Relaxed surfaces of CFe6AlCu (F-43m)

Miller indices refer to the conventional cell with roughly a = 7.4 Å. A slab's termination, or an adsorbate's site, needn't be the most stable one. Unless it was free, the lattice is the bulk crystal's, which may come from another functional.

A (111) slab (3 Al, 3 C, 3 Cu and 18 Fe atoms, net moment 45 μB), relaxed in r2SCAN with the first 9 atoms held:
27
Lattice="5.2464 0 0 -2.6232 4.5435 0 0 0 24.9442" pbc="T T F"
Fe 1.253 0.724 11.354
Fe 3.993 0.724 11.354
Al 0 3.029 11.401
Fe 2.623 3.096 11.354
C 2.623 1.515 12.472
Cu 0 0 13.543
Fe -1.253 2.305 13.59
Fe 1.253 2.305 13.59
Fe 0 4.476 13.59
Al 0 0 6.907
Fe 2.623 0.092 7.152
Fe 1.391 2.226 7.152
Fe 3.855 2.226 7.152
C 0 3.029 8.161
Fe 0 1.445 9.323
Cu 2.623 1.515 9.28
Fe -1.371 3.821 9.323
Fe 1.371 3.821 9.323
Fe 0 1.57 15.611
Fe -1.264 3.759 15.611
Fe 1.264 3.759 15.611
Al 2.623 1.515 15.724
C 0 0 16.81
Cu 0 3.029 17.797
Fe 1.368 0.79 17.878
Fe 3.879 0.79 17.878
Fe 2.623 2.964 17.878

A (100) slab (3 Al, 3 C, 3 Cu and 18 Fe atoms, net moment 45.3 μB), relaxed in r2SCAN with the first 9 atoms held:
27
Lattice="5.2464 0 0 0 5.2464 0 0 0 23.4967" pbc="T T F"
Fe 1.253 1.253 10.78
Fe 3.993 1.253 10.78
C 2.623 2.623 10.78
Fe 1.253 3.993 10.78
Fe 3.993 3.993 10.78
Fe 0 0 12.552
Al 2.623 0 12.635
Cu 0 2.623 12.635
Fe 2.623 2.623 12.717
C 0 0 6.797
Fe 1.366 1.33 7.198
Fe 3.88 1.33 7.198
Fe 1.366 3.916 7.198
Fe 3.88 3.916 7.198
Al 0 2.623 8.93
Fe 2.623 2.623 8.878
Fe 0 0 8.982
Cu 2.623 0 8.967
Fe 1.356 1.375 14.448
Fe 3.89 1.375 14.448
Fe 1.356 3.871 14.448
Fe 3.89 3.871 14.448
C 0 0 14.505
Fe 2.623 2.623 16.118
Cu 2.623 0 16.184
Fe 0 0 16.353
Al 0 2.623 16.387

A (311) slab (5 Al, 5 C, 5 Cu and 30 Fe atoms, net moment 75.1 μB), relaxed in r2SCAN with the first 17 atoms held:
45
Lattice="5.2464 0 0 -2.6232 8.7002 0 0 0 24.2565" pbc="T T F"
Fe 2.623 6.362 10.376
Fe 1.253 2.03 10.475
Fe 3.993 2.03 10.475
Al 0 6.327 10.45
Fe -1.253 4.298 11.544
Fe 1.253 4.298 11.544
Cu 0 0 11.569
Fe 0 8.665 11.643
C 2.623 5.537 12.128
Fe 0 2.408 12.613
Al 2.623 2.373 12.688
Fe -1.253 6.775 12.712
Fe 1.253 6.775 12.712
Fe 1.37 0.343 13.781
Fe 3.877 0.343 13.781
Cu 0 4.746 13.806
Fe 2.623 4.711 13.88
Fe 1.348 3.463 7.326
Fe 3.901 3.462 7.326
Cu 0.001 7.733 7.327
C 0.001 4.831 7.417
Fe 2.623 7.676 7.4
Al 0.001 1.479 8.067
Fe 2.624 1.524 8.146
Fe -1.347 5.827 8.313
Fe 1.347 5.828 8.314
Fe -1.375 8.246 9.344
Fe 1.375 8.247 9.344
Fe 0 3.913 9.395
Cu 2.624 3.908 9.402
C 2.623 0.784 9.892
C 0 1.576 14.375
Fe 1.351 2.852 14.879
Fe 3.895 2.852 14.879
Fe 0 7.121 14.877
Al 2.623 7.139 14.92
Cu 2.622 0.859 16.002
Fe -1.351 5.163 16.016
Fe 1.349 5.163 16.017
Fe -0.002 0.936 16.141
C -0.001 6.279 16.824
Fe 2.622 3.161 16.873
Fe -1.296 7.686 16.969
Fe 1.293 7.686 16.969
Al -0.002 3.25 17.113

A (110) slab (4 Al, 4 C, 4 Cu and 24 Fe atoms, net moment 60.5 μB), relaxed in r2SCAN:
36
Lattice="5.2464 0 0 0 7.4196 0 0 0 24.5166" pbc="T T F"
Fe 1.337 0.01 7.297
Fe 3.909 0.01 7.297
C 2.623 3.713 8.141
Al 0 5.499 8.269
Fe 2.623 5.528 8.327
Cu 0 1.84 8.407
Fe 2.623 1.902 8.356
Fe 1.278 3.714 9.628
Fe 3.968 3.714 9.628
Fe 1.391 7.41 9.643
Fe 3.855 7.41 9.643
Al 2.623 1.888 10.927
Cu 2.623 5.542 10.917
C 0 0.003 10.96
Fe 0 1.96 10.976
Fe 0 5.467 10.952
Fe 1.249 3.729 12.192
Fe 3.997 3.729 12.192
Fe 1.374 0.019 12.324
Fe 3.872 0.019 12.324
Fe 2.623 5.67 13.541
Cu 0 1.832 13.6
Fe 2.623 1.757 13.565
C 2.623 3.712 13.556
Al 0 5.598 13.589
Fe 1.345 0.004 14.888
Fe 3.901 0.004 14.888
Fe 1.232 3.701 14.874
Fe 4.014 3.701 14.874
Cu 2.623 5.55 16.11
Fe 0 1.818 16.189
Al 2.623 1.789 16.248
Fe 0 5.611 16.161
C 0 0.003 16.375
Fe 1.286 3.72 17.22
Fe 3.96 3.72 17.22

A (211) slab (7 Al, 7 C, 7 Cu and 42 Fe atoms, net moment 105.5 μB), relaxed in r2SCAN with the first 23 atoms held:
63
Lattice="5.2464 0 0 0 12.8511 0 0 0 24.8087" pbc="T T F"
Fe 2.623 5.402 10.823
Al 0 5.355 10.89
C 0 8.567 10.89
Cu 0 11.78 10.89
Fe 2.623 11.733 10.957
Fe 1.253 3.165 11.614
Fe 3.993 3.165 11.614
Fe 1.37 9.686 11.681
Fe 3.877 9.686 11.681
Fe 0 1.118 12.337
Al 2.623 1.071 12.404
C 2.623 4.284 12.404
Cu 2.623 7.496 12.404
Fe 0 7.449 12.471
Fe 1.37 11.733 13.128
Fe 3.877 11.733 13.128
Fe 1.253 5.402 13.195
Fe 3.993 5.402 13.195
C 0 0 13.919
Cu 0 3.213 13.919
Al 0 9.638 13.919
Fe 2.623 9.686 13.852
Fe 2.623 3.165 13.986
Fe 1.331 2.963 7.333
Fe 3.915 2.963 7.333
Al 0 0.821 7.661
C 0 4.312 7.662
Fe 2.623 0.972 7.808
Fe 2.623 7.206 8.148
Cu 0 7.276 8.071
Fe 1.341 5.204 8.684
Fe 3.905 5.204 8.684
Fe 1.241 11.639 8.697
Fe 4.006 11.639 8.697
Al 2.623 9.576 9.224
Fe 0 9.6 9.274
C 2.623 12.793 9.339
Fe 0 3.131 9.445
Cu 2.623 3.145 9.442
Fe 1.37 7.449 10.14
Fe 3.876 7.449 10.14
Fe 1.253 1.095 10.16
Fe 3.994 1.095 10.16
Fe 1.269 7.454 14.626
Fe 3.977 7.454 14.626
Fe 1.35 1.154 14.652
Fe 3.897 1.154 14.652
Fe 0 5.388 15.376
Al 2.623 5.368 15.402
Cu 2.623 11.827 15.426
C 2.623 8.607 15.509
Fe 0 11.891 15.56
Fe 1.273 9.821 16.133
Fe 3.974 9.821 16.133
Fe 1.339 3.249 16.182
Fe 3.908 3.249 16.182
Fe 2.623 1.118 16.66
Al 0 1.146 16.908
Cu 0 7.68 16.873
C 0 4.25 17.149
Fe 2.623 7.62 17.095
Fe 1.304 5.612 17.51
Fe 3.942 5.612 17.51
